Relaxed point defects in PuNiSi3 (I4mm)

Each is one defect in a periodic cell, named by the atoms that it adds and removes. Nearby atoms may have rearranged, and its site needn't be the most stable one. Unless it was free, the lattice is the bulk crystal's, which may come from another functional.

One interstitial H atom (HNi4Pu4Si12, net moment 21.2 μB), relaxed in r2SCAN with the lattice free:
21
Lattice="-2.0603 -2.0654 4.6803 6.1773 -2.0603 4.6809 -14.4099 10.2658 -4.7014" pbc="T T T"
Ni -10.297 6.155 -1.474
Pu 0.004 -0.001 0.012
Pu -8.219 4.11 0.008
Si -2.048 1.981 0.844
Si -10.292 6.13 0.772
Si -6.175 6.159 0.791
Si -4.136 2.092 2.167
Si -6.18 4.106 2.249
Si -12.344 6.14 2.243
Si -8.234 6.151 2.248
Si -2.043 -0.094 2.268
Si -10.29 4.086 2.264
Ni -4.117 0.019 3.211
Ni -0.005 0.001 3.22
Ni -8.231 4.108 3.223
H -4.106 1.213 4.184
Pu 2.059 -2.055 4.681
Pu -6.186 2.063 4.668
Si -0.012 -0.001 5.457
Si -0.021 -2.06 6.936
Si -2.041 -0.004 6.944
